Relaxed structures from a DFT study of As on Ru's site at the coherent twin boundary on (111) in Ru (Fm-3m)

They can include metastable forms and reference structures, such as a clean host or a free molecule. Learned potentials proposed many of the starting structures, and made any amorphous part.

A guest at one site (AsRu191), relaxed in r2SCAN:
192
Lattice="8.0305 -4.6364 0 0 9.2729 0 0 0 34.8831" pbc="T T T"
Ru 4.014 -2.316 0.036
Ru 6.695 -2.318 0.036
Ru 0 0 0.041
Ru 2.677 -0.001 0.035
Ru 5.354 0 0.041
Ru 1.338 2.319 0.035
Ru 4.016 2.319 0.035
Ru 6.69 2.318 0.036
Ru 0.001 4.634 0.036
Ru 2.677 4.636 0.041
Ru 5.352 4.634 0.036
Ru 1.34 6.957 0.036
Ru 5.354 -3.091 2.236
Ru 8.027 -3.09 2.223
Ru 4.017 -0.776 2.223
Ru 6.685 -0.768 2.221
Ru 2.677 1.545 2.226
Ru 5.357 1.546 2.223
Ru 1.336 3.867 2.223
Ru 4.018 3.867 2.223
Ru 6.7 3.868 2.221
Ru 0 6.182 2.236
Ru 2.677 6.173 2.221
Ru 1.337 8.497 2.223
Ru 5.36 -1.552 4.386
Ru 2.677 -1.533 4.429
Ru 1.347 0.778 4.393
Ru 4.007 0.778 4.393
Ru 6.701 0.771 4.386
Ru 0.011 3.085 4.429
Ru 2.677 3.081 4.393
Ru 5.343 3.085 4.429
Ru 8.024 3.084 4.386
Ru 1.335 5.418 4.386
Ru 4.018 5.418 4.386
Ru 6.683 5.407 4.386
Ru 6.695 -2.312 6.622
Ru 0.001 0.001 6.619
Ru 2.677 -0.045 6.56
Ru 5.352 0.001 6.619
Ru 8.026 -0.005 6.622
Ru 1.299 2.341 6.56
Ru 4.054 2.341 6.56
Ru 6.69 2.325 6.622
Ru 2.677 4.635 6.619
Ru 5.358 4.631 6.622
Ru 1.345 6.954 6.622
Ru 4.008 6.954 6.622
Ru 5.354 -3.091 8.762
Ru 8.021 -3.105 8.762
Ru 4.032 -0.774 8.762
Ru 6.694 -0.774 8.762
As 2.677 1.545 8.762
Ru 5.363 1.532 8.762
Ru 1.345 3.879 8.762
Ru 4.008 3.879 8.762
Ru 6.69 3.863 8.762
Ru 0 6.182 8.762
Ru 2.677 6.184 8.762
Ru 1.322 8.499 8.762
Ru 6.695 -2.312 10.901
Ru 0.001 0.001 10.904
Ru 5.352 0.001 10.904
Ru 8.026 -0.005 10.901
Ru 6.69 2.325 10.901
Ru 2.677 4.635 10.904
Ru 5.358 4.631 10.901
Ru 1.345 6.954 10.901
Ru 4.008 6.954 10.901
Ru 2.677 -0.045 10.964
Ru 1.299 2.341 10.964
Ru 4.054 2.341 10.964
Ru 5.36 -1.552 13.137
Ru 2.677 -1.533 13.094
Ru 1.347 0.778 13.13
Ru 4.007 0.778 13.13
Ru 6.701 0.771 13.137
Ru 0.011 3.085 13.094
Ru 2.677 3.081 13.13
Ru 5.343 3.085 13.094
Ru 8.024 3.084 13.137
Ru 1.335 5.418 13.137
Ru 4.018 5.418 13.137
Ru 6.683 5.407 13.137
Ru 5.354 -3.091 15.287
Ru 8.027 -3.09 15.3
Ru 4.017 -0.776 15.3
Ru 6.685 -0.768 15.303
Ru 2.677 1.545 15.297
Ru 5.357 1.546 15.3
Ru 1.336 3.867 15.3
Ru 4.018 3.867 15.3
Ru 6.7 3.868 15.303
Ru 0 6.182 15.287
Ru 2.677 6.173 15.303
Ru 1.337 8.497 15.3
Ru 4.014 -2.316 17.487
Ru 6.695 -2.318 17.487
Ru 0 0 17.482
Ru 2.677 -0.001 17.488
Ru 5.354 0 17.482
Ru 1.338 2.319 17.488
Ru 4.016 2.319 17.488
Ru 6.69 2.318 17.487
Ru 0.001 4.634 17.487
Ru 2.677 4.636 17.482
Ru 5.352 4.634 17.487
Ru 1.34 6.957 17.487
Ru 6.692 -3.863 19.678
Ru 2.677 -1.546 19.674
Ru 5.353 -1.546 19.678
Ru 1.338 0.773 19.673
Ru 4.016 0.773 19.673
Ru 6.692 0.773 19.678
Ru 0 3.091 19.674
Ru 2.677 3.091 19.673
Ru 5.354 3.091 19.674
Ru 1.338 5.409 19.678
Ru 4.016 5.409 19.678
Ru 0 7.727 19.678
Ru 5.354 -3.091 21.84
Ru 1.339 -0.772 21.842
Ru 4.015 -0.772 21.842
Ru 6.692 -0.772 21.841
Ru 0.001 1.546 21.842
Ru 2.677 1.545 21.848
Ru 5.353 1.546 21.842
Ru 1.338 3.863 21.842
Ru 4.015 3.863 21.842
Ru 6.693 3.864 21.841
Ru 0 6.182 21.84
Ru 2.677 6.181 21.841
Ru 4.016 -2.319 24.067
Ru 6.691 -2.319 24.067
Ru 0 0 24.066
Ru 2.677 0.001 24.065
Ru 5.354 0 24.066
Ru 1.339 2.318 24.065
Ru 4.015 2.318 24.065
Ru 6.693 2.318 24.067
Ru 0 4.637 24.067
Ru 2.677 4.637 24.066
Ru 5.354 4.637 24.067
Ru 1.338 6.954 24.067
Ru 6.693 -3.864 26.203
Ru 2.677 -1.546 26.203
Ru 5.353 -1.545 26.203
Ru 1.338 0.773 26.203
Ru 4.015 0.773 26.203
Ru 6.691 0.773 26.203
Ru 0 3.091 26.203
Ru 2.677 3.091 26.203
Ru 5.354 3.091 26.203
Ru 1.339 5.409 26.203
Ru 4.015 5.409 26.203
Ru 0 7.728 26.203
Ru 4.016 -2.319 28.34
Ru 6.691 -2.319 28.34
Ru 0 0 28.34
Ru 2.677 0.001 28.341
Ru 5.354 0 28.34
Ru 1.339 2.318 28.341
Ru 4.015 2.318 28.341
Ru 6.693 2.318 28.34
Ru 0 4.637 28.34
Ru 2.677 4.637 28.34
Ru 5.354 4.637 28.34
Ru 1.338 6.954 28.34
Ru 5.354 -3.091 30.566
Ru 1.339 -0.772 30.565
Ru 4.015 -0.772 30.565
Ru 6.692 -0.772 30.565
Ru 0.001 1.546 30.565
Ru 2.677 1.545 30.558
Ru 5.353 1.546 30.565
Ru 1.338 3.863 30.565
Ru 4.015 3.863 30.565
Ru 6.693 3.864 30.565
Ru 0 6.182 30.566
Ru 2.677 6.181 30.565
Ru 6.692 -3.863 32.729
Ru 2.677 -1.546 32.732
Ru 5.353 -1.546 32.729
Ru 1.338 0.773 32.733
Ru 4.016 0.773 32.733
Ru 6.692 0.773 32.729
Ru 0 3.091 32.732
Ru 2.677 3.091 32.733
Ru 5.354 3.091 32.732
Ru 1.338 5.409 32.729
Ru 4.016 5.409 32.729
Ru 0 7.727 32.729

A guest at one site (AsRu191), relaxed in r2SCAN:
192
Lattice="8.0305 -4.6364 0 0 9.2729 0 0 0 34.8831" pbc="T T T"
Ru 4.012 -2.316 0.033
Ru 6.692 -2.315 0.036
Ru 0 0 0.037
Ru 2.68 -0.001 0.036
Ru 5.354 0 0.048
Ru 1.339 2.321 0.036
Ru 4.018 2.32 0.033
Ru 6.69 2.316 0.036
Ru 0 4.633 0.033
Ru 2.677 4.636 0.048
Ru 5.351 4.635 0.036
Ru 1.341 6.953 0.036
Ru 1.334 -0.77 2.224
Ru 4.021 -0.77 2.222
Ru 6.687 -0.769 2.222
Ru 0 1.541 2.224
Ru 5.353 1.54 2.222
Ru 1.343 3.867 2.222
Ru 4.01 3.866 2.222
Ru 6.696 3.866 2.224
Ru 2.677 6.176 2.222
Ru 5.36 -3.095 2.253
Ru 2.671 1.542 2.253
Ru 0 6.189 2.253
Ru 6.666 -3.849 4.367
Ru 5.353 -1.554 4.397
Ru 2.67 -1.542 4.405
Ru 1.364 0.788 4.367
Ru 4.009 0.778 4.397
Ru 6.7 0.776 4.397
Ru 0 3.083 4.405
Ru 2.678 3.083 4.397
Ru 5.36 3.095 4.405
Ru 1.331 5.412 4.397
Ru 4.022 5.414 4.397
Ru 0 7.698 4.367
Ru 4.014 -2.317 6.632
Ru 6.669 -2.266 6.615
As 0 0 6.554
Ru 2.734 -0.006 6.615
Ru 5.354 0 6.633
Ru 4.017 2.319 6.632
Ru 6.658 2.272 6.615
Ru 1.362 2.371 6.615
Ru 0 4.635 6.632
Ru 2.677 4.636 6.633
Ru 5.296 4.631 6.615
Ru 1.372 6.908 6.615
Ru 5.358 -3.093 8.76
Ru 1.332 -0.769 8.777
Ru 4.016 -0.774 8.77
Ru 6.692 -0.771 8.77
Ru 0 1.538 8.777
Ru 2.673 1.543 8.76
Ru 5.352 1.545 8.77
Ru 1.338 3.865 8.77
Ru 4.014 3.863 8.77
Ru 6.698 3.867 8.777
Ru 0 6.187 8.76
Ru 2.678 6.181 8.77
Ru 4.017 -2.319 10.895
Ru 6.707 -2.305 10.909
Ru 0 0 10.901
Ru 2.681 -0.019 10.909
Ru 5.354 0 10.907
Ru 1.324 2.331 10.909
Ru 4.013 2.317 10.895
Ru 6.674 2.325 10.909
Ru 0 4.639 10.895
Ru 2.677 4.636 10.907
Ru 5.35 4.617 10.909
Ru 1.357 6.961 10.909
Ru 6.688 -3.861 13.132
Ru 2.675 -1.544 13.122
Ru 5.355 -1.55 13.128
Ru 1.343 0.775 13.132
Ru 4.011 0.774 13.128
Ru 6.695 0.776 13.128
Ru 0 3.089 13.122
Ru 2.675 3.087 13.128
Ru 5.356 3.092 13.122
Ru 1.335 5.413 13.128
Ru 4.02 5.41 13.128
Ru 0 7.722 13.132
Ru 5.353 -3.091 15.294
Ru 1.338 -0.772 15.293
Ru 4.015 -0.772 15.297
Ru 6.691 -0.773 15.297
Ru 0 1.545 15.293
Ru 2.677 1.546 15.294
Ru 5.355 1.545 15.297
Ru 1.339 3.863 15.297
Ru 4.016 3.865 15.297
Ru 6.693 3.864 15.293
Ru 0 6.181 15.294
Ru 2.676 6.182 15.297
Ru 4.016 -2.318 17.485
Ru 6.691 -2.317 17.484
Ru 0 0 17.482
Ru 2.678 0 17.484
Ru 5.354 0 17.484
Ru 1.339 2.319 17.484
Ru 4.015 2.318 17.485
Ru 6.692 2.317 17.484
Ru 0 4.637 17.485
Ru 2.677 4.636 17.484
Ru 5.353 4.637 17.484
Ru 1.339 6.954 17.484
Ru 6.693 -3.864 19.675
Ru 2.676 -1.545 19.676
Ru 5.354 -1.546 19.675
Ru 1.337 0.772 19.675
Ru 4.015 0.773 19.675
Ru 6.692 0.773 19.675
Ru 0 3.09 19.676
Ru 2.676 3.091 19.675
Ru 5.354 3.091 19.676
Ru 1.338 5.41 19.675
Ru 4.016 5.409 19.675
Ru 0 7.728 19.675
Ru 5.354 -3.091 21.84
Ru 1.339 -0.773 21.841
Ru 4.015 -0.773 21.841
Ru 6.692 -0.773 21.841
Ru 0 1.547 21.841
Ru 2.676 1.545 21.84
Ru 5.354 1.546 21.841
Ru 1.338 3.864 21.841
Ru 4.015 3.864 21.841
Ru 6.691 3.863 21.841
Ru 0 6.182 21.84
Ru 2.677 6.182 21.841
Ru 4.016 -2.319 24.066
Ru 6.692 -2.319 24.066
Ru 0 0 24.066
Ru 2.677 0.001 24.066
Ru 5.354 0 24.066
Ru 1.339 2.318 24.066
Ru 4.015 2.318 24.066
Ru 6.693 2.318 24.066
Ru 0 4.637 24.066
Ru 2.677 4.636 24.066
Ru 5.354 4.637 24.066
Ru 1.338 6.955 24.066
Ru 6.692 -3.864 26.203
Ru 2.677 -1.545 26.203
Ru 5.354 -1.545 26.203
Ru 1.338 0.773 26.203
Ru 4.016 0.772 26.203
Ru 6.692 0.772 26.203
Ru 0 3.091 26.203
Ru 2.677 3.092 26.203
Ru 5.354 3.091 26.203
Ru 1.339 5.409 26.203
Ru 4.015 5.409 26.203
Ru 0 7.727 26.203
Ru 4.015 -2.318 28.34
Ru 6.692 -2.319 28.339
Ru 0 0 28.338
Ru 2.677 0 28.339
Ru 5.354 0 28.341
Ru 1.339 2.318 28.339
Ru 4.015 2.318 28.34
Ru 6.693 2.318 28.339
Ru 0 4.637 28.34
Ru 2.677 4.636 28.341
Ru 5.354 4.637 28.339
Ru 1.338 6.955 28.339
Ru 5.352 -3.09 30.567
Ru 1.339 -0.773 30.566
Ru 4.015 -0.772 30.565
Ru 6.692 -0.773 30.565
Ru 0 1.546 30.566
Ru 2.678 1.546 30.567
Ru 5.354 1.545 30.565
Ru 1.339 3.863 30.565
Ru 4.015 3.864 30.565
Ru 6.692 3.864 30.566
Ru 0 6.18 30.567
Ru 2.676 6.182 30.565
Ru 6.692 -3.863 32.73
Ru 2.676 -1.545 32.734
Ru 5.354 -1.547 32.729
Ru 1.339 0.773 32.73
Ru 4.014 0.774 32.729
Ru 6.694 0.774 32.729
Ru 0 3.089 32.734
Ru 2.677 3.089 32.729
Ru 5.355 3.092 32.734
Ru 1.337 5.41 32.729
Ru 4.017 5.41 32.729
Ru 0 7.727 32.73

A guest at one site (AsRu191), relaxed in r2SCAN:
192
Lattice="8.0305 -4.6364 0 0 9.2729 0 0 0 34.8831" pbc="T T T"
Ru 0.005 0.003 0.034
Ru 2.672 0.003 0.034
Ru 5.363 0.001 0.03
Ru 8.025 0.007 0.03
Ru 1.338 2.312 0.034
Ru 6.689 2.31 0.03
Ru 2.683 4.644 0.03
Ru 5.345 4.638 0.03
Ru 4.019 6.946 0.03
Ru 6.7 -2.323 0.061
Ru 4.008 2.314 0.061
Ru 1.338 6.963 0.061
Ru 5.359 -3.084 2.228
Ru 8.002 -3.075 2.183
Ru 4.005 -0.767 2.243
Ru 6.688 -0.781 2.228
Ru 2.705 1.562 2.183
Ru 5.348 1.553 2.228
Ru 1.338 3.852 2.243
Ru 4.019 3.855 2.228
Ru 6.702 3.869 2.243
Ru 0.009 6.183 2.228
Ru 2.668 6.183 2.228
Ru 1.338 8.468 2.183
Ru 5.354 -1.545 4.399
Ru 8.007 -1.506 4.402
As 1.338 0.773 4.387
Ru 4.061 0.774 4.402
Ru 6.692 0.773 4.391
Ru 2.701 3.13 4.402
Ru 5.354 3.091 4.399
Ru 8.009 3.051 4.402
Ru 1.338 5.409 4.399
Ru 4.015 5.409 4.391
Ru 6.646 5.41 4.402
Ru 2.699 7.687 4.402
Ru 4.017 -2.302 6.628
Ru 6.698 -2.322 6.623
Ru 5.34 -0.01 6.628
Ru 4.009 2.315 6.623
Ru 6.69 2.335 6.628
Ru 0.015 4.63 6.628
Ru 2.662 4.63 6.628
Ru 5.367 4.627 6.628
Ru 1.338 6.962 6.623
Ru 2.709 -0.019 6.661
Ru 1.338 2.355 6.661
Ru 7.998 4.618 6.661
Ru 5.352 -3.09 8.768
Ru 8.029 -3.09 8.77
Ru 4.012 -0.771 8.751
Ru 6.691 -0.772 8.768
Ru 2.678 1.546 8.77
Ru 5.355 1.546 8.768
Ru 1.338 3.86 8.751
Ru 4.017 3.864 8.768
Ru 6.695 3.865 8.751
Ru 0 6.18 8.768
Ru 2.677 6.18 8.768
Ru 1.338 8.498 8.77
Ru 6.693 -2.318 10.896
Ru 0.004 0.002 10.913
Ru 2.673 0.002 10.913
Ru 5.354 0.003 10.903
Ru 8.028 -0.002 10.903
Ru 1.338 2.314 10.913
Ru 4.015 2.318 10.896
Ru 6.695 2.317 10.903
Ru 2.68 4.635 10.903
Ru 5.354 4.64 10.903
Ru 1.338 6.955 10.896
Ru 4.012 6.953 10.903
Ru 2.679 -1.545 13.129
Ru 5.352 -1.544 13.129
Ru 1.338 0.773 13.125
Ru 4.016 0.771 13.129
Ru 6.692 0.773 13.125
Ru 0.001 3.093 13.129
Ru 2.676 3.093 13.129
Ru 5.356 3.092 13.129
Ru 8.028 3.091 13.129
Ru 1.338 5.407 13.129
Ru 4.015 5.409 13.125
Ru 6.691 5.407 13.129
Ru 5.354 -3.091 15.294
Ru 8.029 -3.09 15.295
Ru 4.015 -0.773 15.291
Ru 6.692 -0.773 15.294
Ru 2.678 1.546 15.295
Ru 5.353 1.546 15.294
Ru 1.338 3.863 15.291
Ru 4.015 3.863 15.294
Ru 6.693 3.864 15.291
Ru 0 6.182 15.294
Ru 2.676 6.182 15.294
Ru 1.338 8.499 15.295
Ru 4.015 -2.319 17.484
Ru 6.692 -2.318 17.484
Ru 0.001 0 17.484
Ru 2.676 0 17.484
Ru 5.354 0.001 17.484
Ru 1.338 2.318 17.484
Ru 4.015 2.318 17.484
Ru 6.692 2.318 17.484
Ru -0.001 4.636 17.484
Ru 2.677 4.636 17.484
Ru 5.353 4.637 17.484
Ru 1.338 6.954 17.484
Ru 6.692 -3.864 19.674
Ru 2.677 -1.546 19.674
Ru 5.354 -1.545 19.674
Ru 1.338 0.773 19.674
Ru 4.016 0.772 19.674
Ru 6.692 0.773 19.674
Ru 0 3.092 19.674
Ru 2.677 3.092 19.674
Ru 5.354 3.091 19.674
Ru 1.338 5.409 19.674
Ru 4.015 5.409 19.674
Ru -0.001 7.727 19.674
Ru 5.354 -3.091 21.84
Ru 1.338 -0.773 21.839
Ru 4.015 -0.773 21.84
Ru 6.692 -0.773 21.84
Ru 0 1.546 21.839
Ru 2.677 1.546 21.839
Ru 5.353 1.546 21.84
Ru 1.338 3.864 21.84
Ru 4.015 3.863 21.84
Ru 6.692 3.864 21.84
Ru 0 6.182 21.84
Ru 2.676 6.182 21.84
Ru 4.015 -2.318 24.065
Ru 6.692 -2.318 24.064
Ru 0 0 24.065
Ru 2.677 0 24.065
Ru 5.353 0 24.065
Ru 1.338 2.319 24.065
Ru 4.016 2.318 24.064
Ru 6.693 2.318 24.065
Ru 0 4.636 24.065
Ru 2.677 4.636 24.065
Ru 5.354 4.637 24.065
Ru 1.338 6.954 24.064
Ru 6.692 -3.863 26.201
Ru 2.676 -1.545 26.201
Ru 5.354 -1.546 26.202
Ru 1.338 0.773 26.2
Ru 4.015 0.773 26.201
Ru 6.692 0.773 26.202
Ru 0 3.091 26.201
Ru 2.677 3.091 26.201
Ru 5.353 3.091 26.202
Ru 1.338 5.41 26.202
Ru 4.015 5.409 26.202
Ru 0 7.727 26.201
Ru 4.015 -2.318 28.337
Ru 6.69 -2.317 28.341
Ru 2.678 -0.001 28.34
Ru 5.353 0 28.337
Ru 1.338 2.32 28.34
Ru 4.017 2.319 28.341
Ru 6.692 2.318 28.337
Ru 0 4.636 28.337
Ru 2.677 4.636 28.337
Ru 5.354 4.637 28.337
Ru 8.029 4.636 28.34
Ru 1.338 6.953 28.341
Ru 5.355 -3.091 30.563
Ru 1.338 -0.772 30.561
Ru 4.014 -0.772 30.566
Ru 6.693 -0.774 30.563
Ru 0 1.545 30.561
Ru 2.677 1.545 30.561
Ru 5.352 1.546 30.563
Ru 1.338 3.862 30.566
Ru 4.015 3.863 30.563
Ru 6.694 3.865 30.566
Ru 0.001 6.183 30.563
Ru 2.676 6.183 30.563
Ru 2.679 -1.547 32.726
Ru 5.349 -1.543 32.724
Ru 1.338 0.773 32.728
Ru 4.018 0.772 32.726
Ru 6.692 0.773 32.74
Ru 0 3.094 32.726
Ru 2.677 3.094 32.726
Ru 5.359 3.094 32.724
Ru 8.028 3.089 32.726
Ru 1.338 5.404 32.724
Ru 4.015 5.409 32.74
Ru 6.689 5.408 32.726

A guest at one site (AsRu191), relaxed in r2SCAN:
192
Lattice="8.0305 -4.6364 0 0 9.2729 0 0 0 34.8831" pbc="T T T"
Ru 6.698 -2.313 0.037
Ru 0.008 0.004 0.046
Ru 2.677 -0.03 0.001
Ru 5.346 0.004 0.046
Ru 8.029 -0.008 0.037
Ru 1.312 2.333 0.001
Ru 4.042 2.333 0.001
Ru 6.686 2.324 0.037
Ru 2.677 4.627 0.046
Ru 5.355 4.629 0.037
Ru 1.346 6.957 0.037
Ru 4.008 6.957 0.037
Ru 5.354 -3.091 2.231
Ru 7.984 -3.091 2.231
Ru 4.038 -0.813 2.231
Ru 6.691 -0.772 2.232
As 2.677 1.545 2.231
Ru 5.401 1.546 2.231
Ru 1.315 3.904 2.231
Ru 4.039 3.904 2.231
Ru 6.693 3.864 2.232
Ru 0 6.182 2.231
Ru 2.677 6.181 2.232
Ru 1.315 8.459 2.231
Ru 2.677 -1.537 4.389
Ru 5.357 -1.538 4.402
Ru 1.312 0.758 4.446
Ru 4.042 0.758 4.446
Ru 6.687 0.766 4.402
Ru 0.007 3.087 4.389
Ru 2.677 3.121 4.446
Ru 5.346 3.087 4.389
Ru 8.027 3.099 4.402
Ru 1.347 5.408 4.402
Ru 4.007 5.408 4.402
Ru 6.697 5.403 4.402
Ru 6.683 -2.322 6.634
Ru 0.01 0.006 6.595
Ru 2.677 0.008 6.63
Ru 5.343 0.006 6.595
Ru 8.029 0.01 6.634
Ru 1.345 2.314 6.63
Ru 4.009 2.314 6.63
Ru 6.702 2.315 6.634
Ru 2.677 4.625 6.595
Ru 5.356 4.646 6.634
Ru 1.331 6.948 6.634
Ru 4.023 6.948 6.634
Ru 5.354 -3.091 8.759
Ru 8.029 -3.094 8.766
Ru 4.018 -0.772 8.766
Ru 6.693 -0.773 8.768
Ru 2.677 1.545 8.767
Ru 5.355 1.543 8.766
Ru 1.34 3.866 8.766
Ru 4.014 3.866 8.766
Ru 6.691 3.863 8.768
Ru 0 6.182 8.759
Ru 2.677 6.183 8.768
Ru 1.336 8.5 8.766
Ru 4.011 -2.314 10.907
Ru 6.697 -2.317 10.907
Ru 2.677 -0.005 10.9
Ru 5.355 -0.001 10.896
Ru 1.334 2.321 10.9
Ru 4.02 2.321 10.9
Ru 6.687 2.32 10.907
Ru 0.001 4.631 10.907
Ru 2.677 4.638 10.896
Ru 5.352 4.631 10.907
Ru 8.029 4.635 10.896
Ru 1.342 6.958 10.907
Ru 6.691 -3.862 13.127
Ru 2.677 -1.545 13.124
Ru 5.353 -1.547 13.127
Ru 1.34 0.774 13.127
Ru 4.014 0.774 13.127
Ru 6.694 0.774 13.127
Ru 0.001 3.091 13.124
Ru 2.677 3.089 13.127
Ru 5.353 3.091 13.124
Ru 1.337 5.41 13.127
Ru 4.017 5.41 13.127
Ru 0 7.726 13.127
Ru 5.354 -3.091 15.291
Ru 1.338 -0.772 15.294
Ru 4.016 -0.772 15.294
Ru 6.692 -0.773 15.294
Ru 0 1.545 15.294
Ru 2.677 1.545 15.289
Ru 5.354 1.545 15.294
Ru 1.339 3.864 15.294
Ru 4.015 3.864 15.294
Ru 6.692 3.864 15.294
Ru 0 6.182 15.291
Ru 2.677 6.182 15.294
Ru 4.015 -2.318 17.483
Ru 6.692 -2.318 17.483
Ru 0 0 17.482
Ru 2.677 0 17.483
Ru 5.354 0 17.482
Ru 1.339 2.318 17.483
Ru 4.015 2.318 17.483
Ru 6.692 2.318 17.483
Ru 0 4.637 17.483
Ru 2.677 4.637 17.482
Ru 5.354 4.637 17.483
Ru 1.338 6.955 17.483
Ru 6.692 -3.864 19.673
Ru 2.677 -1.546 19.674
Ru 5.354 -1.545 19.673
Ru 1.338 0.773 19.674
Ru 4.015 0.773 19.674
Ru 6.692 0.772 19.673
Ru 0 3.091 19.674
Ru 2.677 3.091 19.674
Ru 5.354 3.091 19.674
Ru 1.339 5.409 19.673
Ru 4.015 5.409 19.673
Ru 0 7.728 19.673
Ru 5.354 -3.091 21.839
Ru 1.339 -0.773 21.839
Ru 4.015 -0.773 21.839
Ru 6.692 -0.773 21.839
Ru 0 1.546 21.839
Ru 2.677 1.545 21.84
Ru 5.354 1.546 21.839
Ru 1.338 3.863 21.839
Ru 4.015 3.863 21.839
Ru 6.692 3.864 21.839
Ru 0 6.182 21.839
Ru 2.677 6.182 21.839
Ru 4.016 -2.319 24.063
Ru 6.692 -2.318 24.063
Ru 0.001 0 24.064
Ru 2.677 0 24.064
Ru 5.353 0 24.064
Ru 1.339 2.318 24.064
Ru 4.015 2.318 24.064
Ru 6.693 2.318 24.063
Ru 0 4.637 24.063
Ru 2.677 4.636 24.064
Ru 5.354 4.637 24.063
Ru 1.338 6.954 24.063
Ru 6.693 -3.864 26.201
Ru 2.677 -1.546 26.202
Ru 5.353 -1.545 26.201
Ru 1.338 0.773 26.202
Ru 4.015 0.773 26.202
Ru 6.692 0.773 26.201
Ru -0.001 3.091 26.202
Ru 2.677 3.091 26.202
Ru 5.354 3.091 26.202
Ru 1.339 5.409 26.201
Ru 4.015 5.409 26.201
Ru 0 7.728 26.201
Ru 4.013 -2.316 28.338
Ru 6.695 -2.317 28.338
Ru 0.001 0 28.343
Ru 2.677 -0.002 28.338
Ru 5.353 0 28.343
Ru 1.336 2.319 28.338
Ru 4.017 2.319 28.338
Ru 6.689 2.319 28.338
Ru 0 4.633 28.338
Ru 2.677 4.635 28.343
Ru 5.353 4.633 28.338
Ru 1.341 6.956 28.338
Ru 5.354 -3.091 30.573
Ru 8.028 -3.092 30.56
Ru 4.018 -0.775 30.56
Ru 6.688 -0.77 30.559
Ru 2.677 1.545 30.561
Ru 5.356 1.544 30.56
Ru 1.338 3.867 30.56
Ru 4.016 3.867 30.56
Ru 6.697 3.866 30.559
Ru 0 6.182 30.573
Ru 2.677 6.177 30.559
Ru 1.336 8.498 30.56
Ru 5.356 -1.552 32.725
Ru 1.343 0.776 32.726
Ru 4.01 0.776 32.726
Ru 6.699 0.775 32.725
Ru 2.677 3.085 32.726
Ru 8.029 3.084 32.725
Ru 1.333 5.414 32.725
Ru 4.02 5.414 32.725
Ru 6.685 5.411 32.725
Ru 2.677 -1.534 32.757
Ru 0.01 3.085 32.757
Ru 5.344 3.085 32.757
